Relaxed structures from a DFT study of the etch step (*Ge)(*GeH)(*Si)Si(OH) + HCl(g) → (*Ge)(*GeH)(*Si)SiCl + H2O(g) (HCl replacing OH) on Si0.5Ge0.5(100), with OH on each dimer's Si and H on its Ge, on alternate sides of the row

They can include metastable forms, forms that only their symmetry keeps from distorting, and reference structures, such as a clean host or a free molecule. Many lattices were held, and may come from another functional. Learned potentials proposed many of the starting structures, and made any amorphous part.

A slab (1 Cl, 28 Ge, 25 H, 4 O and 28 Si atoms), relaxed in r2SCAN+rVV10 with the first 32 atoms held:
86
Lattice="11.0667 0 0 0 11.0667 0 0 0 27.5" pbc="T T F"
H 3.598 0.842 6.015
H 9.121 0.841 6.005
H 4.704 1.916 6.021
H 10.257 1.954 6.036
H 0.807 3.582 6.037
H 6.372 3.599 6.017
H 1.93 4.685 6.029
H 7.483 4.721 6.046
H 9.133 6.326 6.044
H 3.584 6.371 6
H 4.724 7.489 6.036
H 10.237 7.505 6.044
H 0.831 9.102 6.049
H 6.342 9.119 6.042
H 1.928 10.234 6.017
H 7.467 10.225 6.018
Ge 2.767 0 6.959
Ge 8.3 0 6.959
Si 0 2.767 6.959
Ge 5.533 2.767 6.959
Ge 2.767 5.533 6.959
Si 8.3 5.533 6.959
Si 0 8.3 6.959
Si 5.533 8.3 6.959
Si 1.383 1.383 8.343
Ge 6.917 1.383 8.343
Si 4.15 4.15 8.343
Ge 9.683 4.15 8.343
Si 1.383 6.917 8.343
Si 6.917 6.917 8.343
Ge 4.15 9.683 8.343
Ge 9.683 9.683 8.343
Si 2.721 2.81 9.67
Si 0.046 5.519 9.707
Ge 5.535 5.535 9.725
Ge 2.755 8.279 9.748
Si 8.254 8.301 9.69
Si 5.548 11.045 9.718
Ge 0.005 0.039 9.765
Ge 8.334 2.739 9.79
Ge 4.104 1.377 10.985
Ge 9.657 6.904 11.004
Si 1.367 4.132 11.126
Si 6.939 4.168 11.067
Si 1.4 9.696 11.076
Si 9.717 1.391 11.226
Ge 4.172 6.928 11.229
Ge 6.897 9.655 11.175
Ge 5.528 2.773 12.356
Si 8.26 5.553 12.386
Ge 11.052 8.323 12.395
Si 2.777 11.043 12.38
Si 0.04 2.761 12.558
Ge 2.725 5.507 12.608
Ge 8.342 11.043 12.628
Si 5.535 8.306 12.673
Si 1.437 1.286 13.806
Ge 9.662 4.241 13.837
Ge 6.827 1.418 13.913
Ge 4.203 4.079 13.935
Si 6.984 6.861 13.899
Si 9.761 9.606 13.942
Si 4.082 9.759 13.881
Ge 1.306 6.987 13.959
Si 4.984 0.473 15.111
Ge 3.235 2.184 15.13
Ge 7.806 3.295 15.122
Si 6.08 5.027 15.084
Si 0.475 10.615 15.091
Si 10.555 6.035 15.158
Ge 8.814 7.764 15.162
Ge 2.247 8.899 15.16
O 5.582 8.405 16.138
O 11.062 0.023 16.61
H 2.822 2.518 16.585
H 8.164 2.982 16.599
H 8.436 8.117 16.614
H 2.618 8.563 16.62
H 5.572 9.236 16.641
O 5.366 0.011 16.68
O 11.018 5.592 16.688
H 5.455 7.689 16.773
H 0.64 0.523 17.12
Cl 5.611 5.382 17.111
H 5.931 0.618 17.169
H 10.336 5.213 17.251

A slab (1 Cl, 28 Ge, 25 H, 4 O and 28 Si atoms), relaxed in r2SCAN+rVV10 with the first 32 atoms held:
86
Lattice="11.0667 0 0 0 11.0667 0 0 0 27.5" pbc="T T F"
H 3.598 0.842 6.015
H 9.121 0.841 6.005
H 4.704 1.916 6.021
H 10.257 1.954 6.036
H 0.807 3.582 6.037
H 6.372 3.599 6.017
H 1.93 4.685 6.029
H 7.483 4.721 6.046
H 9.133 6.326 6.044
H 3.584 6.371 6
H 4.724 7.489 6.036
H 10.237 7.505 6.044
H 0.831 9.102 6.049
H 6.342 9.119 6.042
H 1.928 10.234 6.017
H 7.467 10.225 6.018
Ge 2.767 0 6.959
Ge 8.3 0 6.959
Si 0 2.767 6.959
Ge 5.533 2.767 6.959
Ge 2.767 5.533 6.959
Si 8.3 5.533 6.959
Si 0 8.3 6.959
Si 5.533 8.3 6.959
Si 1.383 1.383 8.343
Ge 6.917 1.383 8.343
Si 4.15 4.15 8.343
Ge 9.683 4.15 8.343
Si 1.383 6.917 8.343
Si 6.917 6.917 8.343
Ge 4.15 9.683 8.343
Ge 9.683 9.683 8.343
Si 2.722 2.809 9.672
Si 0.05 5.516 9.704
Ge 5.537 5.53 9.726
Ge 2.756 8.278 9.746
Si 8.253 8.303 9.689
Si 5.547 11.049 9.718
Ge 0.002 0.042 9.765
Ge 8.334 2.739 9.791
Ge 4.111 1.386 10.992
Ge 9.662 6.904 10.994
Si 1.364 4.129 11.128
Si 6.935 4.158 11.074
Si 1.4 9.698 11.068
Si 9.717 1.394 11.232
Ge 4.165 6.915 11.225
Ge 6.904 9.669 11.173
Ge 5.538 2.764 12.385
Si 8.281 5.539 12.372
Ge 11.051 8.326 12.383
Si 2.772 11.049 12.372
Si 0.04 2.762 12.57
Ge 2.723 5.492 12.612
Si 5.535 8.307 12.646
Ge 8.338 11.062 12.642
Si 1.447 1.287 13.817
Ge 9.644 4.224 13.86
Si 6.993 6.855 13.851
Ge 1.29 6.976 13.943
Si 9.768 9.616 13.929
Si 4.087 9.763 13.853
Ge 6.823 1.413 13.962
Ge 4.211 4.081 13.956
Ge 3.254 2.166 15.143
Si 6.078 5.076 15.093
Ge 8.807 7.781 15.139
Ge 2.254 8.883 15.131
Si 0.486 10.608 15.089
Si 4.988 0.433 15.159
Ge 7.785 3.307 15.165
Si 10.529 6.028 15.157
H 2.813 2.508 16.59
H 8.171 3.002 16.63
H 8.379 8.145 16.578
H 2.652 8.542 16.587
O 0.004 11.047 16.614
O 5.317 0.067 16.73
O 10.864 5.481 16.685
O 5.726 5.622 16.655
H 5.44 10.205 16.978
H 0.595 0.559 17.108
H 5.449 4.95 17.288
H 0.004 6.143 17.351
H 5.654 7.12 17.37
Cl 5.565 8.217 18.109

A slab (1 Cl, 28 Ge, 25 H, 4 O and 28 Si atoms), relaxed in r2SCAN+rVV10 with the first 32 atoms held:
86
Lattice="11.0667 0 0 0 11.0667 0 0 0 27.5" pbc="T T F"
H 3.598 0.842 6.015
H 9.121 0.841 6.005
H 4.704 1.916 6.021
H 10.257 1.954 6.036
H 0.807 3.582 6.037
H 6.372 3.599 6.017
H 1.93 4.685 6.029
H 7.483 4.721 6.046
H 9.133 6.326 6.044
H 3.584 6.371 6
H 4.724 7.489 6.036
H 10.237 7.505 6.044
H 0.831 9.102 6.049
H 6.342 9.119 6.042
H 1.928 10.234 6.017
H 7.467 10.225 6.018
Ge 2.767 0 6.959
Ge 8.3 0 6.959
Si 0 2.767 6.959
Ge 5.533 2.767 6.959
Ge 2.767 5.533 6.959
Si 8.3 5.533 6.959
Si 0 8.3 6.959
Si 5.533 8.3 6.959
Si 1.383 1.383 8.343
Ge 6.917 1.383 8.343
Si 4.15 4.15 8.343
Ge 9.683 4.15 8.343
Si 1.383 6.917 8.343
Si 6.917 6.917 8.343
Ge 4.15 9.683 8.343
Ge 9.683 9.683 8.343
Si 2.72 2.812 9.673
Si 0.05 5.516 9.704
Ge 5.537 5.529 9.724
Ge 2.754 8.277 9.747
Si 8.254 8.303 9.689
Si 5.546 11.051 9.717
Ge 0.001 0.042 9.765
Ge 8.334 2.738 9.792
Ge 4.109 1.387 10.99
Ge 9.663 6.903 10.994
Si 1.36 4.127 11.131
Si 6.936 4.16 11.072
Si 1.398 9.699 11.069
Si 9.719 1.395 11.234
Ge 4.165 6.913 11.225
Ge 6.902 9.669 11.171
Ge 5.533 2.77 12.382
Si 8.283 5.537 12.37
Ge 11.051 8.324 12.386
Si 2.769 11.052 12.371
Si 0.036 2.763 12.577
Ge 2.719 5.491 12.614
Si 5.534 8.307 12.642
Ge 8.338 11.06 12.641
Si 1.441 1.282 13.821
Si 6.983 6.844 13.842
Si 4.089 9.77 13.847
Ge 9.649 4.238 13.868
Ge 1.299 6.984 13.95
Si 9.763 9.608 13.932
Ge 6.831 1.427 13.954
Ge 4.194 4.068 13.96
Si 4.991 0.45 15.142
Si 6.048 5.07 15.092
Ge 8.799 7.763 15.134
Ge 2.264 8.892 15.137
Si 0.481 10.601 15.094
Ge 3.239 2.158 15.16
Ge 7.782 3.325 15.167
Si 10.55 6.037 15.178
H 2.811 2.497 16.607
H 8.165 3.004 16.63
O 5.542 5.522 16.639
H 8.351 8.136 16.571
H 2.669 8.551 16.589
O 11.046 11.04 16.612
O 5.303 0.07 16.726
O 10.879 5.609 16.733
H 6.114 10.657 16.914
H 0.744 5.573 16.994
H 0.611 0.444 17.166
H 6.21 5.887 17.231
H 3.996 5.516 17.309
Cl 2.857 5.524 17.983

A slab (1 Cl, 28 Ge, 25 H, 4 O and 28 Si atoms), relaxed in r2SCAN+rVV10 with the first 32 atoms held:
86
Lattice="11.0667 0 0 0 11.0667 0 0 0 27.5" pbc="T T F"
H 3.598 0.842 6.015
H 9.121 0.841 6.005
H 4.704 1.916 6.021
H 10.257 1.954 6.036
H 0.807 3.582 6.037
H 6.372 3.599 6.017
H 1.93 4.685 6.029
H 7.483 4.721 6.046
H 9.133 6.326 6.044
H 3.584 6.371 6
H 4.724 7.489 6.036
H 10.237 7.505 6.044
H 0.831 9.102 6.049
H 6.342 9.119 6.042
H 1.928 10.234 6.017
H 7.467 10.225 6.018
Ge 2.767 0 6.959
Ge 8.3 0 6.959
Si 0 2.767 6.959
Ge 5.533 2.767 6.959
Ge 2.767 5.533 6.959
Si 8.3 5.533 6.959
Si 0 8.3 6.959
Si 5.533 8.3 6.959
Si 1.383 1.383 8.343
Ge 6.917 1.383 8.343
Si 4.15 4.15 8.343
Ge 9.683 4.15 8.343
Si 1.383 6.917 8.343
Si 6.917 6.917 8.343
Ge 4.15 9.683 8.343
Ge 9.683 9.683 8.343
Si 2.719 2.812 9.673
Si 0.051 5.516 9.704
Ge 5.532 5.533 9.726
Ge 2.753 8.279 9.746
Si 8.254 8.302 9.688
Si 5.546 11.05 9.718
Ge 0.003 0.041 9.766
Ge 8.333 2.74 9.791
Ge 4.106 1.386 10.991
Ge 9.663 6.902 10.993
Si 1.364 4.13 11.134
Si 6.934 4.163 11.07
Si 1.396 9.695 11.072
Si 9.721 1.399 11.229
Ge 4.157 6.917 11.228
Ge 6.902 9.665 11.169
Ge 5.528 2.777 12.379
Si 8.279 5.541 12.368
Ge 11.051 8.318 12.39
Si 2.766 11.05 12.373
Si 0.037 2.767 12.576
Ge 2.713 5.498 12.626
Si 5.53 8.305 12.645
Ge 8.343 11.058 12.627
Si 1.442 1.287 13.822
Si 6.986 6.85 13.844
Ge 6.829 1.42 13.929
Ge 9.65 4.244 13.862
Si 9.762 9.613 13.923
Si 4.075 9.759 13.851
Ge 4.201 4.08 13.966
Ge 1.283 6.98 13.973
Si 5.012 0.42 15.125
Ge 3.259 2.151 15.149
Ge 7.786 3.308 15.144
Si 6.073 5.074 15.095
Ge 8.779 7.796 15.14
Si 0.471 10.609 15.093
Si 10.516 6.054 15.189
Ge 2.25 8.892 15.152
H 2.826 2.494 16.6
H 8.166 2.967 16.606
H 8.332 8.187 16.563
H 2.661 8.555 16.603
O 5.393 10.937 16.642
O 11.029 11.059 16.607
O 5.758 5.592 16.675
O 10.934 5.634 16.728
H 6.06 0.358 17.134
H 0.577 0.51 17.136
H 4.977 5.224 17.103
H 10.191 5.543 17.345
H 7.083 5.642 17.739
Cl 8.116 5.616 18.567

A slab (1 Cl, 28 Ge, 25 H, 4 O and 28 Si atoms), relaxed in r2SCAN+rVV10 with the first 32 atoms held:
86
Lattice="11.0667 0 0 0 11.0667 0 0 0 27.5" pbc="T T F"
H 3.598 0.842 6.015
H 9.121 0.841 6.005
H 4.704 1.916 6.021
H 10.257 1.954 6.036
H 0.807 3.582 6.037
H 6.372 3.599 6.017
H 1.93 4.685 6.029
H 7.483 4.721 6.046
H 9.133 6.326 6.044
H 3.584 6.371 6
H 4.724 7.489 6.036
H 10.237 7.505 6.044
H 0.831 9.102 6.049
H 6.342 9.119 6.042
H 1.928 10.234 6.017
H 7.467 10.225 6.018
Ge 2.767 0 6.959
Ge 8.3 0 6.959
Si 0 2.767 6.959
Ge 5.533 2.767 6.959
Ge 2.767 5.533 6.959
Si 8.3 5.533 6.959
Si 0 8.3 6.959
Si 5.533 8.3 6.959
Si 1.383 1.383 8.343
Ge 6.917 1.383 8.343
Si 4.15 4.15 8.343
Ge 9.683 4.15 8.343
Si 1.383 6.917 8.343
Si 6.917 6.917 8.343
Ge 4.15 9.683 8.343
Ge 9.683 9.683 8.343
Si 2.72 2.811 9.673
Si 0.052 5.515 9.705
Ge 5.533 5.532 9.725
Ge 2.753 8.279 9.745
Si 8.255 8.302 9.688
Si 5.546 11.052 9.719
Ge 0.002 0.042 9.765
Ge 8.333 2.739 9.792
Ge 4.108 1.39 10.993
Ge 9.665 6.904 10.993
Si 1.366 4.128 11.135
Si 6.934 4.162 11.071
Si 1.397 9.696 11.072
Si 9.721 1.398 11.231
Ge 4.157 6.915 11.226
Ge 6.904 9.668 11.168
Ge 5.527 2.781 12.385
Si 8.282 5.54 12.365
Ge 11.052 8.321 12.391
Si 2.768 11.051 12.371
Si 0.04 2.764 12.576
Ge 2.721 5.491 12.626
Si 5.533 8.303 12.639
Ge 8.343 11.058 12.63
Si 1.448 1.285 13.824
Si 6.986 6.847 13.84
Si 4.079 9.757 13.843
Ge 6.827 1.418 13.933
Ge 9.653 4.243 13.86
Si 9.763 9.612 13.93
Ge 4.207 4.081 13.983
Ge 1.286 6.975 13.963
Si 5.007 0.416 15.127
Ge 7.798 3.299 15.149
Si 6.095 5.06 15.108
Ge 8.781 7.787 15.138
Ge 2.254 8.885 15.14
Si 0.478 10.608 15.094
Ge 3.26 2.15 15.157
Si 10.523 6.051 15.188
H 2.823 2.478 16.607
H 8.175 2.968 16.612
H 8.332 8.17 16.565
H 2.671 8.546 16.592
O 5.379 10.909 16.638
O 11.051 11.057 16.611
O 5.852 5.457 16.734
O 10.952 5.637 16.723
H 5.223 6.163 16.922
H 0.594 0.525 17.129
H 5.927 0.401 17.198
H 10.217 5.526 17.347
H 7.185 5.499 17.791
Cl 8.214 5.518 18.624

A slab (1 Cl, 28 Ge, 23 H, 3 O and 28 Si atoms), relaxed in r2SCAN+rVV10 with the first 32 atoms held:
83
Lattice="11.0667 0 0 0 11.0667 0 0 0 27.5" pbc="T T F"
H 3.598 0.842 6.015
H 9.121 0.841 6.006
H 4.704 1.916 6.021
H 10.257 1.954 6.036
H 0.807 3.582 6.037
H 6.372 3.599 6.017
H 1.93 4.685 6.029
H 7.483 4.721 6.046
H 9.133 6.326 6.044
H 3.584 6.371 6
H 4.724 7.488 6.036
H 10.237 7.505 6.044
H 0.831 9.102 6.049
H 6.342 9.119 6.042
H 1.928 10.234 6.017
H 7.467 10.225 6.018
Ge 2.767 0 6.959
Ge 8.3 0 6.959
Si 0 2.767 6.959
Ge 5.533 2.767 6.959
Ge 2.767 5.533 6.959
Si 8.3 5.533 6.959
Si 0 8.3 6.959
Si 5.533 8.3 6.959
Si 1.383 1.383 8.343
Ge 6.917 1.383 8.343
Si 4.15 4.15 8.343
Ge 9.683 4.15 8.343
Si 1.383 6.917 8.343
Si 6.917 6.917 8.343
Ge 4.15 9.683 8.343
Ge 9.683 9.683 8.343
Si 2.721 2.81 9.674
Si 0.05 5.516 9.705
Ge 5.536 5.531 9.726
Ge 2.754 8.279 9.747
Si 8.254 8.303 9.691
Si 5.547 11.048 9.719
Ge 0.002 0.042 9.766
Ge 8.334 2.739 9.792
Ge 4.11 1.383 10.992
Ge 9.664 6.903 10.996
Si 1.363 4.13 11.133
Si 6.936 4.16 11.072
Si 1.398 9.698 11.071
Si 9.719 1.397 11.234
Ge 4.164 6.918 11.226
Ge 6.904 9.669 11.175
Ge 5.533 2.77 12.381
Si 8.279 5.542 12.373
Ge 11.051 8.326 12.387
Si 2.768 11.051 12.376
Si 0.038 2.764 12.578
Ge 2.72 5.497 12.616
Si 5.535 8.306 12.649
Ge 8.342 11.061 12.642
Si 1.448 1.289 13.825
Ge 9.64 4.229 13.867
Si 6.991 6.852 13.852
Si 9.765 9.611 13.934
Si 4.081 9.761 13.854
Ge 6.828 1.425 13.952
Ge 4.203 4.077 13.954
Ge 1.29 6.98 13.952
Si 4.997 0.428 15.138
Si 6.06 5.075 15.096
Ge 8.797 7.78 15.147
Ge 2.254 8.887 15.142
Si 0.481 10.609 15.093
Ge 3.257 2.167 15.154
Ge 7.777 3.319 15.176
Si 10.528 6.03 15.165
H 2.821 2.508 16.602
H 8.154 3.003 16.641
H 8.357 8.15 16.58
H 2.657 8.544 16.596
O 11.059 11.052 16.617
O 10.868 5.463 16.685
O 5.352 10.934 16.656
Cl 5.56 5.665 17.031
H 0.586 0.559 17.112
H 5.845 0.454 17.238
H 0.167 6.09 17.316

A slab (1 Cl, 28 Ge, 23 H, 3 O and 28 Si atoms), relaxed in r2SCAN+rVV10 with the first 32 atoms held:
83
Lattice="11.0667 0 0 0 11.0667 0 0 0 27.5" pbc="T T F"
H 3.598 0.842 6.015
H 9.121 0.841 6.005
H 4.704 1.916 6.021
H 10.257 1.954 6.036
H 0.807 3.582 6.037
H 6.372 3.599 6.017
H 1.93 4.685 6.029
H 7.483 4.721 6.046
H 9.133 6.326 6.044
H 3.584 6.371 6
H 4.724 7.489 6.036
H 10.237 7.505 6.044
H 0.831 9.102 6.049
H 6.342 9.119 6.042
H 1.928 10.234 6.017
H 7.467 10.225 6.018
Ge 2.767 0 6.959
Ge 8.3 0 6.959
Si 0 2.767 6.959
Ge 5.533 2.767 6.959
Ge 2.767 5.533 6.959
Si 8.3 5.533 6.959
Si 0 8.3 6.959
Si 5.533 8.3 6.959
Si 1.383 1.383 8.343
Ge 6.917 1.383 8.343
Si 4.15 4.15 8.343
Ge 9.683 4.15 8.343
Si 1.383 6.917 8.343
Si 6.917 6.917 8.343
Ge 4.15 9.683 8.343
Ge 9.683 9.683 8.343
Si 2.721 2.811 9.673
Si 0.051 5.516 9.704
Ge 5.535 5.531 9.726
Ge 2.755 8.278 9.746
Si 8.255 8.303 9.689
Si 5.547 11.049 9.717
Ge 0.003 0.041 9.765
Ge 8.334 2.738 9.79
Ge 4.109 1.385 10.991
Ge 9.666 6.906 10.993
Si 1.363 4.128 11.132
Si 6.936 4.16 11.07
Si 1.399 9.697 11.072
Si 9.719 1.396 11.231
Ge 4.162 6.916 11.227
Ge 6.903 9.668 11.172
Ge 5.531 2.772 12.379
Si 8.279 5.544 12.365
Ge 11.053 8.324 12.39
Si 2.77 11.051 12.374
Si 0.039 2.761 12.574
Ge 2.718 5.495 12.618
Si 5.533 8.307 12.646
Ge 8.345 11.056 12.638
Si 1.448 1.287 13.823
Si 6.99 6.852 13.844
Ge 6.827 1.418 13.943
Ge 9.649 4.24 13.854
Si 9.767 9.61 13.937
Si 4.079 9.76 13.852
Ge 4.202 4.076 13.957
Ge 1.296 6.984 13.958
Si 4.999 0.426 15.135
Ge 7.781 3.319 15.15
Si 6.065 5.075 15.088
Ge 8.79 7.778 15.144
Si 0.485 10.607 15.096
Ge 3.257 2.163 15.153
Si 10.538 6.045 15.166
Ge 2.259 8.886 15.152
O 11.06 -0.001 16.614
H 2.82 2.506 16.6
H 8.161 3.012 16.621
H 8.348 8.148 16.577
H 2.672 8.539 16.599
O 11.011 5.618 16.694
O 5.362 10.933 16.652
Cl 5.602 5.657 17.034
H 0.632 0.482 17.147
H 5.88 0.444 17.22
H 10.332 5.275 17.283
